Relaxed structures from a DFT study of HfI4 adsorbed on α-cristobalite SiO2(101) with 4.9 single silanols per nm²

They can include metastable forms and reference structures, such as a clean host or a free molecule. Learned potentials proposed many of the starting structures, and made any amorphous part.

A slab (H16HfI4O64Si32), relaxed in r2SCAN+rVV10 with the first 40 atoms held:
117
Lattice="12.8567 0 0 -2.0524 12.6918 0 0 0 29" pbc="T T F"
H 7.08 2.814 5
H 3.353 5.987 5
H -0.375 9.16 5
H 8.755 12.333 5
H 1.73 0.184 5.474
H 10.859 3.357 5.474
H 7.132 6.53 5.474
H 3.405 9.703 5.474
O 5.86 1.102 6.332
O 2.133 4.275 6.332
O 11.262 7.448 6.332
O 7.535 10.621 6.332
Si 6.589 2.542 6.355
Si 2.862 5.715 6.355
Si -0.866 8.888 6.355
Si 8.264 12.061 6.355
Si 2.254 0.294 6.843
O 9.267 0.518 6.773
Si 11.383 3.467 6.843
O 5.539 3.691 6.773
Si 7.656 6.64 6.843
O 1.812 6.864 6.773
Si 3.929 9.813 6.843
O 10.941 10.037 6.773
O 0 2.816 6.898
O 9.129 5.989 6.898
O 5.402 9.162 6.898
O 1.675 12.335 6.898
Si 5.232 0.017 7.345
O 2.383 1.84 7.29
Si 1.505 3.19 7.345
O 11.512 5.013 7.29
Si 10.634 6.363 7.345
O 7.785 8.186 7.29
Si 6.907 9.536 7.345
O 4.058 11.358 7.29
O 7.806 2.577 7.414
O 4.078 5.75 7.414
O 0.351 8.923 7.414
O 9.48 12.096 7.414
Si 1.645 8.064 7.849
Si 9.108 1.72 7.852
O 10.409 2.675 7.864
Si 5.378 4.895 7.858
O 6.682 5.846 7.863
O 2.954 9.014 7.867
Si 10.778 11.237 7.85
O -0.774 12.19 7.864
O 5.238 0.621 8.846
O 1.54 3.831 8.822
O 10.663 7 8.824
O 6.962 10.162 8.83
O 1.402 7.488 9.338
O 10.558 10.658 9.338
O 8.93 1.154 9.356
O 5.187 4.367 9.376
O 0.145 2.105 10.219
O 9.256 5.291 10.232
O 5.523 8.448 10.201
Si 4.605 0.357 10.307
Si 0.889 3.542 10.265
Si 10.015 6.724 10.271
Si 6.326 9.855 10.273
O 1.752 11.643 10.298
O -0.159 4.716 10.619
O 8.981 7.907 10.626
O 5.275 11.04 10.621
O 3.625 1.576 10.693
Si 9.442 1.343 10.883
Si 5.672 4.543 10.915
Si 1.915 7.639 10.862
Si 11.076 10.825 10.862
O 3.395 7.006 10.989
O -0.318 10.163 11.019
O 10.916 0.74 11.102
O 7.15 3.937 11.115
O 9.511 2.894 11.313
Si 4.904 7.463 11.324
O 2.051 9.189 11.307
O -1.624 12.383 11.264
O 5.806 0.33 11.398
Si 12.47 1.079 11.365
O 2.052 3.573 11.384
Si 8.698 4.288 11.384
O 5.757 6.095 11.383
O 11.187 6.738 11.384
O 7.456 9.855 11.418
Si 1.202 10.566 11.382
Si 5.101 12.211 11.71
O 8.411 0.506 11.814
Si 3.371 2.737 11.797
Si -0.377 5.849 11.759
O 0.914 6.825 11.836
Si 8.8 9.022 11.797
O 10.035 10.065 11.828
O 4.646 3.729 11.859
O 5.007 8.356 12.692
O -0.172 1.775 12.822
O 8.877 5.004 12.835
O 1.371 11.261 12.836
H 4.91 10.426 13.043
H 0.709 1.688 13.21
O 2.992 2.112 13.246
H 9.768 5 13.211
O -0.733 5.143 13.18
O 8.676 8.317 13.241
O 4.935 11.398 13.169
H -0.377 4.263 13.344
H 8.519 7.367 13.266
H 4.648 8.031 13.524
H 1.672 10.731 13.583
H 3.649 1.572 13.699
I 6.409 1.712 14.64
I 7.782 11.46 15.028
Hf 5.162 11.915 15.379
I 3.407 9.762 15.567
I 5.17 12.35 18.037

A slab (H16HfI4O64Si32), relaxed in r2SCAN+rVV10 with the first 40 atoms held:
117
Lattice="12.8567 0 0 -2.0524 12.6918 0 0 0 29" pbc="T T F"
H 7.08 2.814 5
H 3.353 5.987 5
H -0.375 9.16 5
H 8.755 12.333 5
H 1.73 0.184 5.474
H 10.859 3.357 5.474
H 7.132 6.53 5.474
H 3.405 9.703 5.474
O 5.86 1.102 6.332
O 2.133 4.275 6.332
O 11.262 7.448 6.332
O 7.535 10.621 6.332
Si 6.589 2.542 6.355
Si 2.862 5.715 6.355
Si -0.866 8.888 6.355
Si 8.264 12.061 6.355
Si 2.254 0.294 6.843
O 9.267 0.518 6.773
Si 11.383 3.467 6.843
O 5.539 3.691 6.773
Si 7.656 6.64 6.843
O 1.812 6.864 6.773
Si 3.929 9.813 6.843
O 10.941 10.037 6.773
O 0 2.816 6.898
O 9.129 5.989 6.898
O 5.402 9.162 6.898
O 1.675 12.335 6.898
Si 5.232 0.017 7.345
O 2.383 1.84 7.29
Si 1.505 3.19 7.345
O 11.512 5.013 7.29
Si 10.634 6.363 7.345
O 7.785 8.186 7.29
Si 6.907 9.536 7.345
O 4.058 11.358 7.29
O 7.806 2.577 7.414
O 4.078 5.75 7.414
O 0.351 8.923 7.414
O 9.48 12.096 7.414
Si 9.108 1.721 7.85
O 10.409 2.676 7.865
Si 5.378 4.894 7.855
O 6.682 5.847 7.863
Si 1.649 8.065 7.853
O 2.953 9.02 7.864
Si 10.776 11.236 7.852
O -0.775 12.188 7.865
O 5.23 0.628 8.842
O 1.527 3.825 8.826
O 10.67 7.002 8.822
O 6.939 10.191 8.818
O 10.543 10.653 9.339
O 8.929 1.151 9.352
O 5.196 4.345 9.365
O 1.454 7.498 9.354
O 9.243 5.304 10.226
O 5.499 8.471 10.172
Si 4.577 0.388 10.299
O 0.128 2.121 10.251
Si 0.874 3.558 10.273
Si 10.006 6.733 10.261
Si 6.28 9.887 10.25
O 1.704 11.686 10.293
O -0.163 4.748 10.617
O 8.969 7.922 10.593
O 5.231 11.065 10.619
O 3.611 1.623 10.67
Si 9.433 1.347 10.88
Si 5.684 4.545 10.899
Si 1.935 7.684 10.889
Si 11.051 10.815 10.868
O -0.34 10.163 11.027
O 10.901 0.736 11.114
O 7.156 3.929 11.123
O 3.419 7.086 11.099
O 9.52 2.901 11.297
O 5.799 6.106 11.308
Si 4.958 7.481 11.345
O 2.044 9.243 11.307
O -1.655 12.373 11.268
O 5.774 0.362 11.394
Si 12.454 1.078 11.383
O 2.039 3.604 11.391
Si 8.703 4.291 11.379
O 11.166 6.76 11.387
O 7.428 9.903 11.382
Si 1.173 10.604 11.383
Si 5.067 12.241 11.708
O 8.385 0.527 11.806
Si 3.365 2.771 11.79
Si -0.38 5.886 11.753
O 0.904 6.868 11.831
Si 8.743 9.034 11.753
O 10.013 10.033 11.833
O 4.64 3.764 11.851
O -0.184 1.75 12.848
O 8.916 5.005 12.829
O 5.145 8.27 12.765
O 1.325 11.314 12.83
H 4.784 10.494 13.094
H 0.704 1.674 13.224
O 2.997 2.133 13.235
H 9.805 4.934 13.205
O -0.742 5.191 13.179
H 6.017 8.211 13.179
O 8.396 8.289 13.155
O 4.9 11.46 13.18
H 8.704 7.381 13.265
H -0.31 4.36 13.402
H 1.638 10.806 13.589
H 3.665 1.608 13.691
I 6.427 1.811 14.613
I 7.747 11.439 15.006
Hf 5.146 12.018 15.402
I 3.325 9.968 15.623
I 5.261 12.522 18.044

A slab (H16HfI4O64Si32), relaxed in r2SCAN+rVV10 with the first 40 atoms held:
117
Lattice="12.8567 0 0 -2.0524 12.6918 0 0 0 29" pbc="T T F"
H 7.08 2.814 5
H 3.353 5.987 5
H -0.375 9.16 5
H 8.755 12.333 5
H 1.73 0.184 5.474
H 10.859 3.357 5.474
H 7.132 6.53 5.474
H 3.405 9.703 5.474
O 5.86 1.102 6.332
O 2.133 4.275 6.332
O 11.262 7.448 6.332
O 7.535 10.621 6.332
Si 6.589 2.542 6.355
Si 2.862 5.715 6.355
Si -0.866 8.888 6.355
Si 8.264 12.061 6.355
Si 2.254 0.294 6.843
O 9.267 0.518 6.773
Si 11.383 3.467 6.843
O 5.539 3.691 6.773
Si 7.656 6.64 6.843
O 1.812 6.864 6.773
Si 3.929 9.813 6.843
O 10.941 10.037 6.773
O 0 2.816 6.898
O 9.129 5.989 6.898
O 5.402 9.162 6.898
O 1.675 12.335 6.898
Si 5.232 0.017 7.345
O 2.383 1.84 7.29
Si 1.505 3.19 7.345
O 11.512 5.013 7.29
Si 10.634 6.363 7.345
O 7.785 8.186 7.29
Si 6.907 9.536 7.345
O 4.058 11.358 7.29
O 7.806 2.577 7.414
O 4.078 5.75 7.414
O 0.351 8.923 7.414
O 9.48 12.096 7.414
Si 5.375 4.893 7.844
Si 9.1 1.721 7.85
O 10.411 2.664 7.87
O 6.68 5.846 7.863
Si 1.651 8.065 7.855
O 2.953 9.024 7.862
Si 10.778 11.237 7.854
O -0.773 12.189 7.865
O 5.289 0.646 8.829
O 1.54 3.805 8.835
O 10.709 6.985 8.826
O 6.904 10.182 8.831
O 5.16 4.299 9.323
O 8.859 1.178 9.367
O 1.477 7.501 9.355
O 10.556 10.677 9.352
O 9.265 5.29 10.21
O 1.813 11.649 10.246
Si 4.623 0.381 10.267
O 0.18 2.076 10.261
Si 0.918 3.521 10.296
Si 10.068 6.696 10.273
O 5.521 8.491 10.278
Si 6.337 9.88 10.309
O 3.613 1.58 10.616
O 9.018 7.875 10.591
O -0.119 4.7 10.655
Si 9.462 1.39 10.85
Si 5.708 4.49 10.832
O 5.346 11.096 10.762
Si 1.977 7.671 10.889
Si 11.09 10.801 10.876
O 10.895 0.689 10.961
O 7.18 3.834 10.958
O -0.273 10.213 10.99
O 3.454 7.05 11.085
O 5.852 6.049 11.22
O 9.574 2.922 11.313
Si 8.687 4.281 11.332
O 2.096 9.232 11.308
O 5.812 0.383 11.384
Si 12.424 1.059 11.36
O 2.082 3.528 11.415
O 11.216 6.692 11.403
Si 4.995 7.411 11.382
O 7.535 9.88 11.379
Si 1.248 10.599 11.357
O -1.686 12.347 11.357
Si 3.421 2.706 11.776
O 4.677 3.723 11.806
Si -0.312 5.844 11.798
O 0.937 6.874 11.823
Si 8.82 8.973 11.762
O 10.123 9.929 11.828
Si 5.115 12.322 11.753
O 8.44 0.636 11.914
O 12.546 1.851 12.769
O 8.808 5.055 12.755
O 1.464 11.238 12.836
O 5.167 8.037 12.866
H 1.087 12.105 13.03
O 3.233 1.945 13.193
H 8.766 7.304 13.24
H 6.06 8.074 13.231
O 8.47 8.22 13.156
H -0.416 4.213 13.312
O -0.5 5.171 13.25
O 5.087 11.89 13.37
H 8.991 4.526 13.545
H 12.161 1.453 13.56
H 4.343 11.395 13.737
H 3.982 1.999 13.806
I 8.567 11.637 14.29
I 6.426 2.47 14.409
Hf 8.441 0.564 14.634
I 10.119 2.68 15.269
I 5.538 12.191 16.93

A slab (H16HfI4O64Si32), relaxed in r2SCAN+rVV10 with the first 40 atoms held:
117
Lattice="12.8567 0 0 -2.0524 12.6918 0 0 0 29" pbc="T T F"
H 7.08 2.814 5
H 3.353 5.987 5
H -0.375 9.16 5
H 8.755 12.333 5
H 1.73 0.184 5.474
H 10.859 3.357 5.474
H 7.132 6.53 5.474
H 3.405 9.703 5.474
O 5.86 1.102 6.332
O 2.133 4.275 6.332
O 11.262 7.448 6.332
O 7.535 10.621 6.332
Si 6.589 2.542 6.355
Si 2.862 5.715 6.355
Si -0.866 8.888 6.355
Si 8.264 12.061 6.355
Si 2.254 0.294 6.843
O 9.267 0.518 6.773
Si 11.383 3.467 6.843
O 5.539 3.691 6.773
Si 7.656 6.64 6.843
O 1.812 6.864 6.773
Si 3.929 9.813 6.843
O 10.941 10.037 6.773
O 0 2.816 6.898
O 9.129 5.989 6.898
O 5.402 9.162 6.898
O 1.675 12.335 6.898
Si 5.232 0.017 7.345
O 2.383 1.84 7.29
Si 1.505 3.19 7.345
O 11.512 5.013 7.29
Si 10.634 6.363 7.345
O 7.785 8.186 7.29
Si 6.907 9.536 7.345
O 4.058 11.358 7.29
O 7.806 2.577 7.414
O 4.078 5.75 7.414
O 0.351 8.923 7.414
O 9.48 12.096 7.414
Si 9.108 1.719 7.85
Si 1.646 8.065 7.849
Si 10.779 11.238 7.847
O 10.408 2.676 7.864
Si 5.376 4.894 7.858
O 6.682 5.845 7.864
O 2.954 9.016 7.867
O -0.773 12.191 7.863
O 5.25 0.626 8.843
O 1.546 3.84 8.817
O 10.64 6.982 8.836
O 6.965 10.173 8.824
O 8.935 1.129 9.345
O 1.412 7.494 9.34
O 10.568 10.661 9.336
O 5.171 4.356 9.369
O 0.139 2.126 10.206
O 5.577 8.438 10.212
Si 4.62 0.356 10.303
Si 0.895 3.556 10.26
O 9.269 5.316 10.337
Si 10.037 6.74 10.314
Si 6.341 9.863 10.27
O 1.779 11.638 10.286
O -0.142 4.735 10.621
O 5.264 11.026 10.617
O 3.628 1.563 10.692
O 9.028 7.942 10.684
Si -1.749 10.85 10.85
Si 9.459 1.327 10.866
Si 5.683 4.513 10.9
Si 1.949 7.643 10.857
O 3.433 7.016 10.962
O -0.294 10.171 11.007
O 10.934 0.72 11.086
O 7.153 3.878 11.054
O -1.58 12.412 11.233
Si 12.482 1.089 11.347
O 9.528 2.878 11.277
Si 4.947 7.44 11.318
O 2.08 9.193 11.306
O 5.82 0.331 11.399
O 2.063 3.572 11.376
Si 8.682 4.251 11.415
O 5.779 6.062 11.369
O 11.238 6.767 11.396
O 7.481 9.915 11.403
Si 1.227 10.566 11.372
Si 5.113 12.206 11.699
O 8.43 0.488 11.805
Si 3.375 2.728 11.791
Si -0.336 5.862 11.772
O 0.963 6.829 11.841
Si 8.822 9.087 11.809
O 10.065 10.122 11.837
O 4.657 3.708 11.858
O 5.04 8.321 12.698
O -0.171 1.777 12.809
O 1.393 11.268 12.825
O 8.737 4.829 12.92
H 4.893 10.424 13.039
H 0.72 1.718 13.183
O 2.982 2.1 13.237
O -0.651 5.161 13.199
O 8.653 8.349 13.233
O 4.964 11.393 13.166
H -0.41 4.235 13.308
H 9.567 5.163 13.274
H 4.751 7.941 13.532
H 1.677 10.735 13.576
H 3.607 1.502 13.661
H 8.434 8.892 13.996
I 6.412 1.702 14.643
I 7.851 11.521 14.983
Hf 5.196 11.925 15.361
I 3.437 9.794 15.584
I 5.288 12.347 18.02

A slab (H16HfI4O64Si32), relaxed in r2SCAN+rVV10 with the first 40 atoms held:
117
Lattice="12.8567 0 0 -2.0524 12.6918 0 0 0 29" pbc="T T F"
H 7.08 2.814 5
H 3.353 5.987 5
H -0.375 9.16 5
H 8.755 12.333 5
H 1.73 0.184 5.474
H 10.859 3.357 5.474
H 7.132 6.53 5.474
H 3.405 9.703 5.474
O 5.86 1.102 6.332
O 2.133 4.275 6.332
O 11.262 7.448 6.332
O 7.535 10.621 6.332
Si 6.589 2.542 6.355
Si 2.862 5.715 6.355
Si -0.866 8.888 6.355
Si 8.264 12.061 6.355
Si 2.254 0.294 6.843
O 9.267 0.518 6.773
Si 11.383 3.467 6.843
O 5.539 3.691 6.773
Si 7.656 6.64 6.843
O 1.812 6.864 6.773
Si 3.929 9.813 6.843
O 10.941 10.037 6.773
O 0 2.816 6.898
O 9.129 5.989 6.898
O 5.402 9.162 6.898
O 1.675 12.335 6.898
Si 5.232 0.017 7.345
O 2.383 1.84 7.29
Si 1.505 3.19 7.345
O 11.512 5.013 7.29
Si 10.634 6.363 7.345
O 7.785 8.186 7.29
Si 6.907 9.536 7.345
O 4.058 11.358 7.29
O 7.806 2.577 7.414
O 4.078 5.75 7.414
O 0.351 8.923 7.414
O 9.48 12.096 7.414
Si 9.105 1.719 7.855
O 10.408 2.674 7.864
Si 5.378 4.894 7.852
O 6.681 5.847 7.864
Si 1.65 8.065 7.853
O 2.954 9.018 7.864
Si 10.78 11.238 7.853
O -0.774 12.194 7.863
O 5.257 0.657 8.823
O 1.521 3.831 8.824
O 10.655 6.998 8.826
O 6.921 10.168 8.828
O 8.914 1.152 9.357
O 5.182 4.333 9.355
O 1.447 7.498 9.353
O 10.591 10.667 9.352
O 0.049 2.167 10.229
O 9.191 5.337 10.242
O 1.749 11.67 10.226
Si 4.575 0.401 10.256
Si 0.84 3.581 10.26
Si 9.979 6.754 10.266
O 5.478 8.495 10.253
Si 6.255 9.919 10.273
O 3.544 1.6 10.579
O -0.173 4.792 10.597
O 8.964 7.966 10.594
O 5.232 11.124 10.607
Si 9.375 1.356 10.898
Si 5.644 4.521 10.896
Si 1.92 7.699 10.889
Si 11.057 10.878 10.89
O 7.12 3.922 11.135
O 3.393 7.089 11.118
O -0.326 10.276 11.142
O 10.848 0.752 11.15
O 9.487 2.92 11.286
O 5.751 6.078 11.317
O 2.04 9.261 11.282
O -1.687 12.444 11.267
O 5.731 0.427 11.388
Si 12.395 1.133 11.378
O 1.999 3.591 11.389
Si 8.664 4.304 11.383
O 11.135 6.773 11.398
Si 4.933 7.469 11.392
O 7.417 9.947 11.397
Si 1.222 10.648 11.378
Si 3.315 2.715 11.733
Si -0.4 5.909 11.75
Si 8.741 9.084 11.749
Si 4.999 12.253 11.747
O 8.321 0.561 11.834
O 4.592 3.704 11.814
O 0.871 6.907 11.835
O 10.006 10.088 11.831
O -0.225 1.829 12.834
O 8.879 5.006 12.84
O 5.126 8.18 12.846
O 1.452 11.355 12.83
O 2.957 1.973 13.139
H 0.68 1.778 13.174
H 9.771 4.943 13.208
O -0.736 5.186 13.169
O 8.422 8.358 13.168
H 2.354 11.309 13.177
O 4.646 11.54 13.168
H 3.333 1.097 13.289
H -0.362 4.312 13.326
H 8.742 7.458 13.295
H 5.983 8.051 13.274
H 5.019 10.667 13.333
I 3.031 5.429 14.663
I 6.385 2.51 14.755
Hf 5.229 4.607 15.925
I 6.97 6.631 15.971
I 4.596 3.957 18.426
